Relaxed structures: P63/mmc NiSb(0001) on Pbcn W2C(101)

6 cells of NiSb(0001) on 2 of W2C(101), with [1-100] along [10-1]; the film is strained by +3.4% and +3.2% in the plane and −2.6% along its normal. The learned potential PET-MAD placed the film on the substrate, for up to three pairs of terminations. DFT then relaxed up to 6 Å on each side of the interface, with the rest of the substrate held and the rest of the film rigid, and the same atoms of each slab alone.

The interface (28 C, 30 Ni, 30 Sb and 56 W atoms), relaxed in r2SCAN+rVV10:
144
Lattice="0 7.0081 0 -12.126 0 0 0 0 38.4" pbc="T T F"
C -9.976 1.391 7.513
C -3.913 1.391 7.513
W -11.318 2.894 7.728
W -5.255 2.894 7.728
C -11.453 4.933 7.665
C -5.389 4.933 7.665
W -11.368 6.919 8.066
W -5.305 6.919 8.066
W -8.529 0.171 8.22
W -2.466 0.171 8.22
W -9.796 4.923 9.123
W -3.732 4.923 9.123
C -8.334 3.446 9.322
C -2.271 3.446 9.322
W -6.819 4.829 9.252
W -0.755 4.829 9.252
C -6.81 6.939 9.453
C -0.747 6.939 9.453
W -6.808 2.058 9.636
W -0.745 2.058 9.636
W -9.818 2.037 9.668
W -3.755 2.037 9.668
W -11.357 6.781 10.931
W -8.329 6.783 10.883
W -5.294 6.781 10.931
W -2.266 6.783 10.883
C -11.379 1.851 11.163
C -5.316 1.851 11.163
C -9.837 5.332 11.172
C -3.774 5.332 11.172
W -11.393 3.931 11.436
W -5.33 3.931 11.436
W -8.351 3.883 11.503
W -2.288 3.883 11.503
W -9.839 1.732 12.621
W -3.776 1.732 12.621
W -6.808 1.69 12.669
W -0.745 1.69 12.669
C -8.36 0.271 12.928
C -2.297 0.271 12.928
C -6.797 3.775 12.928
C -0.734 3.775 12.928
W -9.839 5.818 13.235
W -3.776 5.818 13.235
W -6.808 5.861 13.187
W -0.745 5.861 13.187
W -11.371 3.59 14.4
W -8.34 3.639 14.379
W -5.311 3.595 14.39
W -2.27 3.641 14.363
C -9.825 2.177 14.676
C -3.755 2.178 14.655
C -11.386 5.694 14.672
C -5.319 5.692 14.665
W -8.35 0.711 15.014
W -2.264 0.722 15.004
W -11.377 0.781 14.987
W -5.308 0.775 14.961
W -6.785 5.525 16.131
W -9.846 5.566 16.122
W -3.749 5.584 16.08
W -0.7 5.53 16.168
C -6.808 0.608 16.438
C -8.346 4.126 16.429
C -2.257 4.123 16.396
C -0.755 0.618 16.481
W -3.748 2.645 16.689
W -9.843 2.652 16.742
W -6.779 2.717 16.686
W -0.677 2.731 16.684
W -5.234 0.467 17.798
W -11.36 0.433 17.906
W -8.355 0.509 17.895
W -2.36 0.507 17.865
C -5.303 2.477 18.219
C -9.838 6.017 18.201
C -3.785 6.054 18.203
C -11.387 2.52 18.289
W -5.271 4.595 18.298
W -2.332 4.592 18.413
W -8.41 4.512 18.453
W -11.397 4.598 18.491
Ni -0.984 2.274 19.206
Ni -6.921 2.418 19.286
W -9.662 2.285 19.457
W -3.714 2.703 19.543
Ni -6.782 6.1 19.526
Ni -0.972 6.444 19.723
Ni -9.535 6.54 19.999
Sb -1.137 4.119 20.945
Sb -3.242 0.494 20.975
Sb -5.815 4.147 21.031
Ni -3.45 5.014 21.02
Sb -11.484 0.654 21.145
Sb -7.585 0.742 21.126
Sb -9.567 4.331 21.211
Ni -3.477 2.795 22.23
Ni -5.46 6.422 22.207
Ni -11.475 2.93 22.274
Ni -7.634 2.967 22.315
Ni -1.385 6.393 22.331
Ni -9.526 6.505 22.457
Sb -5.474 1.704 23.536
Sb -1.458 1.725 23.555
Sb -11.549 5.229 23.644
Sb -3.47 5.204 23.579
Sb -7.499 5.258 23.621
Sb -9.537 1.764 23.668
Ni -11.551 2.898 24.818
Ni -7.509 2.898 24.818
Ni -3.467 2.898 24.818
Ni -9.53 6.402 24.818
Ni -5.488 6.402 24.818
Ni -1.446 6.402 24.818
Sb -11.551 0.562 26.059
Sb -7.509 0.562 26.059
Sb -3.467 0.562 26.059
Sb -9.53 4.066 26.059
Sb -5.488 4.066 26.059
Sb -1.446 4.066 26.059
Ni -11.551 2.895 27.271
Ni -7.509 2.895 27.271
Ni -3.467 2.895 27.271
Ni -9.53 6.399 27.271
Ni -5.488 6.399 27.271
Ni -1.446 6.399 27.271
Sb -9.526 1.73 28.605
Sb -5.484 1.73 28.605
Sb -1.442 1.73 28.605
Sb -11.547 5.234 28.605
Sb -7.505 5.234 28.605
Sb -3.463 5.234 28.605
Ni -11.548 2.895 29.764
Ni -7.506 2.895 29.764
Ni -3.464 2.895 29.764
Ni -9.527 6.399 29.764
Ni -5.485 6.399 29.764
Ni -1.443 6.399 29.764
Sb -11.55 0.559 30.899
Sb -7.508 0.559 30.899
Sb -3.466 0.559 30.899
Sb -9.529 4.063 30.899
Sb -5.487 4.063 30.899
Sb -1.445 4.063 30.899

The strained slab of P63/mmc NiSb(0001) alone (30 Ni and 30 Sb atoms), relaxed in r2SCAN+rVV10:
60
Lattice="0 7.0081 0 -12.126 0 0 0 0 24" pbc="T T F"
Ni -7.482 2.945 6.512
Ni -9.457 6.347 6.537
Ni -1.498 6.547 6.533
Sb -3.628 0.777 7.111
Sb -9.633 3.95 7.176
Sb -5.377 3.991 7.237
Sb -1.26 4.188 7.236
Sb -11.454 0.515 7.317
Sb -7.464 0.653 7.332
Ni -1.415 1.784 7.703
Ni -7.516 5.21 7.692
Ni -3.397 5.361 7.711
Ni -11.445 2.951 8.746
Ni -5.472 6.516 8.743
Ni -3.486 2.925 8.774
Ni -7.433 2.909 8.922
Ni -1.286 6.373 8.908
Ni -9.467 6.529 8.923
Sb -9.477 1.811 10.024
Sb -5.418 1.774 10
Sb -11.454 5.252 9.997
Sb -1.395 1.783 10.132
Sb -7.436 5.287 10.136
Sb -3.418 5.293 10.129
Ni -11.491 2.955 11.345
Ni -7.449 2.955 11.345
Ni -3.406 2.955 11.345
Ni -9.47 6.459 11.345
Ni -5.428 6.459 11.345
Ni -1.385 6.459 11.345
Sb -11.491 0.619 12.586
Sb -7.449 0.619 12.586
Sb -3.406 0.619 12.586
Sb -9.47 4.123 12.586
Sb -5.428 4.123 12.586
Sb -1.385 4.123 12.586
Ni -11.491 2.952 13.798
Ni -7.449 2.952 13.798
Ni -3.407 2.952 13.798
Ni -9.47 6.456 13.798
Ni -5.428 6.456 13.798
Ni -1.386 6.456 13.798
Sb -9.466 1.787 15.132
Sb -5.424 1.787 15.132
Sb -1.382 1.787 15.132
Sb -11.487 5.291 15.132
Sb -7.445 5.291 15.132
Sb -3.403 5.291 15.132
Ni -11.488 2.952 16.291
Ni -7.446 2.952 16.291
Ni -3.404 2.952 16.291
Ni -9.467 6.456 16.291
Ni -5.425 6.456 16.291
Ni -1.383 6.456 16.291
Sb -11.49 0.616 17.426
Sb -7.448 0.616 17.426
Sb -3.406 0.616 17.426
Sb -9.469 4.12 17.426
Sb -5.427 4.12 17.426
Sb -1.385 4.12 17.426

The interface (28 C, 30 Ni, 30 Sb and 56 W atoms), relaxed in r2SCAN+rVV10:
144
Lattice="0 7.0081 0 -12.126 0 0 0 0 38.4" pbc="T T F"
C -9.973 1.504 7.579
C -3.91 1.504 7.579
W -8.326 2.775 7.726
W -2.263 2.775 7.726
W -11.466 2.984 7.806
W -5.403 2.984 7.806
C -11.417 5.002 7.801
C -5.354 5.002 7.801
W -11.27 6.998 8.238
W -5.207 6.998 8.238
W -8.492 0.186 8.354
W -2.429 0.186 8.354
W -9.813 4.924 9.224
W -3.751 4.924 9.224
W -6.813 4.869 9.364
W -0.75 4.869 9.364
C -8.355 3.426 9.619
C -2.292 3.426 9.619
C -6.799 6.933 9.599
C -0.736 6.933 9.599
W -9.878 1.967 9.899
W -6.773 2.012 9.853
W -3.815 1.967 9.899
W -0.71 2.012 9.853
W -11.366 6.766 11.092
W -8.348 6.793 11.054
W -5.303 6.766 11.092
W -2.285 6.793 11.054
C -9.831 5.332 11.32
C -3.768 5.332 11.32
C -11.383 1.848 11.384
C -5.32 1.848 11.384
W -11.38 3.945 11.609
W -5.317 3.945 11.609
W -8.341 3.887 11.657
W -2.277 3.887 11.657
W -9.839 1.732 12.796
W -6.808 1.69 12.844
W -3.776 1.732 12.796
W -0.745 1.69 12.844
C -8.36 0.271 13.103
C -2.297 0.271 13.103
C -6.797 3.775 13.103
C -0.734 3.775 13.103
W -9.839 5.818 13.409
W -3.776 5.818 13.409
W -6.808 5.861 13.362
W -0.745 5.861 13.362
W -8.357 3.631 14.524
W -11.383 3.575 14.561
W -5.319 3.583 14.568
W -2.294 3.652 14.558
C -11.404 5.676 14.825
C -5.302 5.686 14.838
C -9.822 2.167 14.904
C -3.762 2.179 14.867
W -11.38 0.764 15.118
W -5.318 0.77 15.141
W -8.334 0.686 15.181
W -2.275 0.715 15.163
W -9.831 5.539 16.21
W -6.777 5.51 16.301
W -0.747 5.514 16.324
W -3.749 5.582 16.295
C -8.331 4.102 16.54
C -0.744 0.565 16.627
C -2.287 4.112 16.636
C -6.799 0.569 16.653
W -0.776 2.646 16.839
W -3.727 2.606 16.939
W -6.805 2.674 16.916
W -9.736 2.582 16.98
W -8.37 0.398 18.026
W -5.217 0.445 18.017
W -11.299 0.475 17.992
W -2.336 0.489 18.045
C -11.357 2.509 18.274
C -5.344 2.51 18.335
C -9.868 5.966 18.278
W -11.458 4.51 18.359
W -5.237 4.556 18.397
C -3.737 6.044 18.441
W -8.328 4.652 18.519
W -2.268 4.614 18.653
Ni -8.334 2.339 19.61
Ni -0.494 2.312 19.637
Ni -4.034 2.363 19.659
Ni -6.603 6.03 19.819
Ni -0.716 6.579 19.755
Ni -10.278 5.934 20.091
Sb -6.259 1.224 20.849
Sb -10.33 1.223 20.932
Sb -2.29 1.149 20.986
Sb -0.198 4.509 21.027
Sb -4.244 4.593 21.043
Sb -8.291 4.664 21.218
Ni -2.202 5.807 22.113
Ni -8.26 2.329 22.212
Ni -4.307 2.31 22.256
Ni -0.211 2.275 22.255
Ni -6.225 5.833 22.275
Ni -10.298 5.806 22.418
Sb -8.262 0.032 23.498
Sb -6.261 3.496 23.536
Sb -2.24 3.49 23.505
Sb -4.235 6.993 23.477
Sb -0.219 6.989 23.51
Sb -10.317 3.461 23.555
Ni -8.295 2.328 24.753
Ni -4.253 2.328 24.753
Ni -0.211 2.328 24.753
Ni -10.316 5.832 24.753
Ni -6.274 5.832 24.753
Ni -2.232 5.832 24.753
Sb -10.316 1.16 25.995
Sb -6.274 1.16 25.995
Sb -2.232 1.16 25.995
Sb -8.295 4.664 25.995
Sb -4.253 4.664 25.995
Sb -0.211 4.664 25.995
Ni -8.295 2.331 27.207
Ni -4.253 2.331 27.207
Ni -0.211 2.331 27.207
Ni -10.316 5.835 27.207
Ni -6.274 5.835 27.207
Ni -2.232 5.835 27.207
Sb -10.312 3.496 28.541
Sb -6.27 3.496 28.541
Sb -2.228 3.496 28.541
Sb -8.291 7 28.541
Sb -4.249 7 28.541
Sb -0.207 7 28.541
Ni -8.293 2.331 29.7
Ni -4.251 2.331 29.7
Ni -0.209 2.331 29.7
Ni -10.314 5.835 29.7
Ni -6.272 5.835 29.7
Ni -2.23 5.835 29.7
Sb -10.315 1.163 30.835
Sb -6.273 1.163 30.835
Sb -2.231 1.163 30.835
Sb -8.294 4.667 30.835
Sb -4.252 4.667 30.835
Sb -0.21 4.667 30.835

The interface (28 C, 30 Ni, 30 Sb and 56 W atoms), relaxed in r2SCAN+rVV10:
144
Lattice="0 7.0081 0 -12.126 0 0 0 0 38.4" pbc="T T F"
W -9.562 5.11 7.296
W -3.498 5.11 7.296
C -9.894 1.536 8.088
C -3.831 1.536 8.088
W -8.386 2.931 8.1
W -2.323 2.931 8.1
C -11.403 5.04 8.134
C -5.34 5.04 8.134
W -11.444 2.938 8.2
W -5.381 2.938 8.2
W -11.252 0.052 8.695
W -8.504 0.082 8.678
W -5.189 0.052 8.695
W -2.441 0.082 8.678
W -6.738 4.824 9.723
W -0.675 4.824 9.723
W -9.836 4.843 9.787
W -3.773 4.843 9.787
C -6.834 6.902 9.999
C -0.771 6.902 9.999
C -8.308 3.395 10.067
C -2.245 3.395 10.067
W -6.752 1.988 10.279
W -0.689 1.988 10.279
W -9.843 1.952 10.368
W -3.78 1.952 10.368
W -11.386 6.759 11.515
W -8.347 6.801 11.482
W -5.323 6.759 11.515
W -2.284 6.801 11.482
C -11.384 1.841 11.817
C -5.32 1.841 11.817
C -9.828 5.354 11.833
C -3.765 5.354 11.833
W -11.38 3.939 12.063
W -8.333 3.882 12.106
W -5.317 3.939 12.063
W -2.27 3.882 12.106
W -9.839 1.732 13.244
W -3.776 1.732 13.244
W -6.808 1.69 13.292
W -0.745 1.69 13.292
C -8.36 0.271 13.551
C -2.297 0.271 13.551
C -6.797 3.775 13.551
C -0.734 3.775 13.551
W -0.748 5.861 13.828
W -9.865 5.838 13.859
W -3.793 5.817 13.881
W -6.817 5.86 13.855
W -11.412 3.598 15.041
W -8.355 3.633 15.013
W -2.34 3.667 14.952
W -5.367 3.604 15.068
C -9.833 2.178 15.322
C -3.79 2.19 15.288
C -11.397 5.678 15.325
C -5.343 5.691 15.349
W -8.318 0.715 15.605
W -2.297 0.716 15.604
W -11.393 0.769 15.564
W -5.334 0.783 15.598
W -9.747 5.549 16.709
W -6.821 5.509 16.841
W -3.783 5.536 16.807
W -0.795 5.501 16.782
C -0.803 0.59 17.033
C -6.823 0.598 17.099
C -2.307 4.11 17.073
W -0.777 2.724 17.204
C -8.327 4.102 17.164
W -6.788 2.725 17.332
W -3.731 2.657 17.323
W -9.769 2.631 17.36
W -2.411 0.436 18.423
W -11.441 0.51 18.409
W -8.46 0.536 18.436
W -5.228 0.526 18.469
C -11.506 2.599 18.631
C -9.905 6.128 18.71
W -11.324 4.638 18.764
C -5.258 2.606 18.866
C -3.747 6.037 18.884
W -5.238 4.653 19.098
Ni -3.598 2.32 19.933
Ni -6.814 2.193 19.994
Ni -0.993 5.831 19.961
Ni -6.791 6.513 20.109
Ni -10.808 2.293 20.273
Ni -9.119 5.604 20.279
Sb -1.065 1.137 20.947
Sb -3.04 4.539 21.072
Sb -8.949 0.99 21.257
Sb -7.184 4.348 21.277
Sb -5.074 0.951 21.451
Sb -11.155 4.568 21.488
Ni -5.111 5.599 22.374
Ni -2.991 2.244 22.467
Ni -1.096 5.781 22.475
Ni -7.092 2.146 22.583
Ni -11.219 2.22 22.601
Ni -9.118 5.711 22.645
Sb -3.08 6.882 23.734
Sb -9.132 3.348 23.845
Sb -5.069 3.393 23.757
Sb -1.094 3.409 23.783
Sb -7.09 6.836 23.833
Sb -11.194 6.908 23.771
Ni -11.16 2.208 25.021
Ni -7.118 2.208 25.021
Ni -3.076 2.208 25.021
Ni -9.139 5.712 25.021
Ni -5.097 5.712 25.021
Ni -1.055 5.712 25.021
Sb -9.139 1.04 26.263
Sb -5.097 1.04 26.263
Sb -1.055 1.04 26.263
Sb -11.16 4.544 26.263
Sb -7.118 4.544 26.263
Sb -3.076 4.544 26.263
Ni -11.16 2.21 27.475
Ni -7.118 2.21 27.475
Ni -3.076 2.21 27.475
Ni -9.139 5.714 27.475
Ni -5.097 5.714 27.475
Ni -1.055 5.714 27.475
Sb -9.135 3.375 28.809
Sb -5.093 3.375 28.809
Sb -1.051 3.375 28.809
Sb -11.156 6.879 28.809
Sb -7.114 6.879 28.809
Sb -3.072 6.879 28.809
Ni -11.157 2.21 29.967
Ni -7.115 2.21 29.967
Ni -3.073 2.21 29.967
Ni -9.136 5.714 29.967
Ni -5.094 5.714 29.967
Ni -1.052 5.714 29.967
Sb -9.138 1.043 31.102
Sb -5.096 1.043 31.102
Sb -1.054 1.043 31.102
Sb -11.159 4.547 31.102
Sb -7.117 4.547 31.102
Sb -3.075 4.547 31.102
